Relaxed point defects in Ag2GaAlO4 (P-3m1)

Each is one defect in a periodic cell, named by the atoms that it adds and removes. Nearby atoms may have rearranged, and its site needn't be the most stable one. Unless it was free, the lattice is the bulk crystal's, which may come from another functional.

One O vacancy (Ag24Al12Ga12O47), relaxed in r2SCAN:
95
Lattice="-8.7935 -5.077 0 8.7935 -5.077 0 0 0 12.3486" pbc="T T T"
Ga -1.495 -7.598 0.014
Ga 1.495 -7.598 0.014
Ga -5.861 -5.078 0.018
Ga -2.939 -5.071 0.001
Ga 0 -5.076 0.018
Ga 2.939 -5.071 0.001
Ga 5.861 -5.078 0.018
Ga -4.388 -2.534 0.001
Ga -1.466 -2.548 0.001
Ga 1.466 -2.548 0.001
Ga 4.388 -2.534 0.001
Ga 0 -0.034 0.014
O -4.398 -5.923 1.025
O -1.472 -5.918 1.027
O 1.472 -5.918 1.027
O 4.398 -5.923 1.025
O -5.855 -3.382 1.027
O -2.931 -3.385 1.023
O 0 -3.386 1.025
O 2.931 -3.385 1.023
O 5.855 -3.382 1.027
O -1.467 -0.854 1.027
O 1.467 -0.854 1.027
Ag 0 -8.462 2.539
Ag -2.9 -8.463 3.139
Ag 2.9 -8.463 3.139
Ag -7.342 -5.896 3.139
Ag -4.395 -5.924 3.133
Ag -1.449 -5.949 3.139
Ag 1.449 -5.949 3.139
Ag 4.395 -5.924 3.133
Ag 7.342 -5.896 3.139
Ag -2.931 -3.385 3.132
Ag 0 -3.383 3.133
Ag 2.931 -3.385 3.132
O 0 -8.462 5.204
O -4.397 -5.923 5.237
O -1.465 -5.918 5.24
O 1.465 -5.918 5.24
O 4.397 -5.923 5.237
O -5.858 -3.388 5.24
O -2.931 -3.385 5.238
O 0 -3.384 5.237
O 2.931 -3.385 5.238
O 5.858 -3.388 5.24
O -1.47 -0.848 5.24
O 1.47 -0.848 5.24
Al 0 -10.125 6.147
Al -1.44 -7.63 6.147
Al 1.44 -7.63 6.147
Al -4.392 -7.616 6.179
Al 4.392 -7.616 6.179
Al -5.864 -5.076 6.183
Al -2.928 -5.081 6.179
Al 0 -5.079 6.183
Al 2.928 -5.081 6.179
Al 5.864 -5.076 6.183
Al -1.464 -2.534 6.179
Al 1.464 -2.534 6.179
O -2.927 -6.772 7.115
O 0 -6.765 7.123
O 2.927 -6.772 7.115
O -7.324 -4.233 7.123
O -4.394 -4.233 7.122
O -1.465 -4.227 7.122
O 1.465 -4.227 7.122
O 4.394 -4.233 7.122
O 7.324 -4.233 7.123
O -2.935 -1.694 7.122
O 0 -1.688 7.115
O 2.935 -1.694 7.122
Ag -1.46 -9.304 9.243
Ag 1.46 -9.304 9.243
Ag -5.862 -6.767 9.225
Ag -2.926 -6.772 9.218
Ag 0 -6.776 9.243
Ag 2.926 -6.772 9.218
Ag 5.862 -6.767 9.225
Ag -4.399 -4.232 9.225
Ag -1.463 -4.232 9.225
Ag 1.463 -4.232 9.225
Ag 4.399 -4.232 9.225
Ag 0 -1.687 9.218
O -5.869 -6.762 11.33
O -2.931 -6.769 11.329
O 2.931 -6.769 11.329
O 5.869 -6.762 11.33
O -4.406 -4.229 11.33
O -1.462 -4.24 11.33
O 1.462 -4.24 11.33
O 4.406 -4.229 11.33
O 0 -1.692 11.329
O -1.427 -9.285 11.387
O 1.427 -9.285 11.387
O 0 -6.814 11.387
